Relaxed crystal structures

TlIn2GaTe4 (I222), relaxed in r2SCAN+rVV10:
{"group": "I222", "cell": {"a": 7.011, "b": 8.441, "c": 8.487}, "sites": [["Tl", "2a", 0, 0, 0], ["In", "2b", 0.5, 0, 0], ["In", "2d", 0, 0.5, 0], ["Ga", "2c", 0, 0, 0.5], ["Te", "8k", 0.2329, 0.1761, 0.6748]]}

Ga5As3Te3 (Pc), relaxed in r2SCAN+rVV10:
{"group": "Pc", "cell": {"a": 7.041, "b": 12.273, "c": 7.032, "beta": 109.26}, "sites": [["Ga", "2a", 0.004, 0.256, -0.0152], ["Ga", "2a", 0, 0.5772, 0], ["Ga", "2a", 0.4846, 0.0934, -0.0156], ["Ga", "2a", 0.5012, 0.4179, -0.0041], ["Ga", "2a", 0.5069, 0.7419, 0.0032], ["As", "2a", 0.129, 0.5797, 0.37], ["As", "2a", 0.6278, 0.4194, 0.3701], ["As", "2a", 0.6309, 0.7446, 0.3735], ["Te", "2a", 0.1038, 0.9202, 0.3467], ["Te", "2a", 0.1132, 0.238, 0.3811], ["Te", "2a", 0.655, 0.0827, 0.3813]]}

InGaTe2 (I4/mcm), relaxed in r2SCAN+rVV10:
{"group": "I4/mcm", "cell": {"a": 8.41, "c": 6.743}, "sites": [["In", "4a", 0, 0, 0.25], ["Ga", "4b", 0, 0.5, 0.25], ["Te", "8h", 0.1717, 0.6717, 0]]}
